Relaxed structures from a DFT study of HF adsorbed on Cu(111)

They can include metastable forms and reference structures, such as a clean host or a free molecule. Learned potentials proposed many of the starting structures, and made any amorphous part.

A slab (Cu64FH), relaxed in rev-vdW-DF2 with the first 32 atoms held:
66
Lattice="10.2041 0 0 -5.102 8.837 0 0 0 22.5" pbc="T T F"
Cu 1.276 0.736 6
Cu 3.826 0.736 6
Cu 6.378 0.736 6
Cu 8.929 0.736 6
Cu 0 2.946 6
Cu 2.551 2.946 6
Cu 5.102 2.946 6
Cu 7.653 2.946 6
Cu -1.276 5.155 6
Cu 1.275 5.155 6
Cu 3.826 5.155 6
Cu 6.378 5.155 6
Cu -2.551 7.364 6
Cu 0 7.364 6
Cu 2.551 7.364 6
Cu 5.102 7.364 6
Cu 0 0 8.083
Cu 2.551 0 8.083
Cu 5.102 0 8.083
Cu 7.653 0 8.083
Cu -1.276 2.209 8.083
Cu 1.275 2.209 8.083
Cu 3.826 2.209 8.083
Cu 6.378 2.209 8.083
Cu -2.551 4.418 8.083
Cu 0 4.418 8.083
Cu 2.551 4.418 8.083
Cu 5.102 4.418 8.083
Cu -3.827 6.628 8.083
Cu -1.276 6.628 8.083
Cu 1.276 6.628 8.083
Cu 3.826 6.628 8.083
Cu 2.518 1.492 10.149
Cu 5.069 1.492 10.15
Cu -1.309 3.701 10.15
Cu 3.793 3.7 10.149
Cu 2.517 5.91 10.145
Cu 5.07 5.91 10.145
Cu -3.86 8.12 10.149
Cu -1.309 8.12 10.15
Cu 1.242 8.12 10.149
Cu 3.794 8.121 10.145
Cu -0.033 1.492 10.15
Cu 7.62 1.492 10.151
Cu 1.242 3.701 10.15
Cu 6.344 3.701 10.151
Cu -2.584 5.91 10.151
Cu -0.033 5.91 10.151
Cu 1.235 0.759 12.209
Cu 3.786 0.759 12.209
Cu 6.338 0.759 12.209
Cu 8.889 0.757 12.211
Cu -0.04 2.968 12.209
Cu 2.511 2.969 12.209
Cu 5.061 2.969 12.209
Cu 7.613 2.969 12.209
Cu -1.315 5.178 12.209
Cu 1.237 5.178 12.211
Cu 3.786 5.18 12.205
Cu 6.336 5.179 12.211
Cu -2.592 7.387 12.209
Cu -0.04 7.387 12.209
Cu 2.513 7.386 12.205
Cu 5.059 7.386 12.206
H 3.757 6.629 14.356
F 3.744 6.602 15.303

A slab (Cu64FH), relaxed in rev-vdW-DF2 with the first 32 atoms held:
66
Lattice="10.2041 0 0 -5.102 8.837 0 0 0 22.5" pbc="T T F"
Cu 1.276 0.736 6
Cu 3.826 0.736 6
Cu 6.378 0.736 6
Cu 8.929 0.736 6
Cu 0 2.946 6
Cu 2.551 2.946 6
Cu 5.102 2.946 6
Cu 7.653 2.946 6
Cu -1.276 5.155 6
Cu 1.275 5.155 6
Cu 3.826 5.155 6
Cu 6.378 5.155 6
Cu -2.551 7.364 6
Cu 0 7.364 6
Cu 2.551 7.364 6
Cu 5.102 7.364 6
Cu 0 0 8.083
Cu 2.551 0 8.083
Cu 5.102 0 8.083
Cu 7.653 0 8.083
Cu -1.276 2.209 8.083
Cu 1.275 2.209 8.083
Cu 3.826 2.209 8.083
Cu 6.378 2.209 8.083
Cu -2.551 4.418 8.083
Cu 0 4.418 8.083
Cu 2.551 4.418 8.083
Cu 5.102 4.418 8.083
Cu -3.827 6.628 8.083
Cu -1.276 6.628 8.083
Cu 1.276 6.628 8.083
Cu 3.826 6.628 8.083
Cu 2.518 1.492 10.15
Cu 5.069 1.491 10.149
Cu 7.62 1.491 10.149
Cu -1.308 3.702 10.149
Cu 3.793 3.702 10.149
Cu 6.344 3.701 10.143
Cu -2.583 5.911 10.148
Cu 5.068 5.911 10.149
Cu -3.86 8.12 10.15
Cu -1.309 8.12 10.149
Cu -0.033 1.492 10.15
Cu 1.242 3.702 10.15
Cu -0.034 5.91 10.151
Cu 2.518 5.91 10.151
Cu 1.242 8.12 10.151
Cu 3.793 8.12 10.15
Cu 1.236 0.76 12.209
Cu 3.787 0.76 12.209
Cu 6.337 0.761 12.213
Cu 8.888 0.76 12.209
Cu -0.041 2.969 12.209
Cu 2.512 2.969 12.208
Cu 5.065 2.971 12.206
Cu 7.61 2.971 12.205
Cu -1.317 5.178 12.212
Cu 1.235 5.178 12.209
Cu 3.787 5.178 12.212
Cu 6.338 5.175 12.205
Cu -2.591 7.387 12.209
Cu -0.041 7.388 12.209
Cu 2.511 7.388 12.209
Cu 5.063 7.387 12.208
H 6.354 3.721 14.362
F 6.337 3.758 15.308

A slab (Cu64FH), relaxed in rev-vdW-DF2 with the first 32 atoms held:
66
Lattice="10.2041 0 0 -5.102 8.837 0 0 0 22.5" pbc="T T F"
Cu 1.276 0.736 6
Cu 3.826 0.736 6
Cu 6.378 0.736 6
Cu 8.929 0.736 6
Cu 0 2.946 6
Cu 2.551 2.946 6
Cu 5.102 2.946 6
Cu 7.653 2.946 6
Cu -1.276 5.155 6
Cu 1.275 5.155 6
Cu 3.826 5.155 6
Cu 6.378 5.155 6
Cu -2.551 7.364 6
Cu 0 7.364 6
Cu 2.551 7.364 6
Cu 5.102 7.364 6
Cu 0 0 8.083
Cu 2.551 0 8.083
Cu 5.102 0 8.083
Cu 7.653 0 8.083
Cu -1.276 2.209 8.083
Cu 1.275 2.209 8.083
Cu 3.826 2.209 8.083
Cu 6.378 2.209 8.083
Cu -2.551 4.418 8.083
Cu 0 4.418 8.083
Cu 2.551 4.418 8.083
Cu 5.102 4.418 8.083
Cu -3.827 6.628 8.083
Cu -1.276 6.628 8.083
Cu 1.276 6.628 8.083
Cu 3.826 6.628 8.083
Cu -0.031 1.491 10.15
Cu 5.07 1.491 10.149
Cu 3.794 3.699 10.145
Cu 6.347 3.7 10.146
Cu -2.583 5.91 10.149
Cu -0.032 5.91 10.15
Cu 2.519 5.91 10.148
Cu 5.071 5.911 10.145
Cu -1.307 8.119 10.149
Cu 1.244 8.119 10.15
Cu 2.52 1.492 10.15
Cu 7.621 1.491 10.151
Cu -1.307 3.7 10.151
Cu 1.244 3.7 10.151
Cu -3.858 8.119 10.15
Cu 3.795 8.119 10.151
Cu 1.238 0.758 12.209
Cu 3.789 0.759 12.209
Cu 6.339 0.759 12.208
Cu 8.891 0.758 12.209
Cu -0.037 2.967 12.209
Cu 2.515 2.969 12.211
Cu 5.064 2.97 12.206
Cu 7.614 2.969 12.211
Cu -1.314 5.177 12.209
Cu 1.239 5.177 12.208
Cu 3.791 5.176 12.203
Cu 6.337 5.176 12.206
Cu -2.589 7.386 12.209
Cu -0.038 7.386 12.209
Cu 2.513 7.386 12.208
Cu 5.065 7.384 12.211
H 5.032 4.465 14.356
F 5.032 4.452 15.304
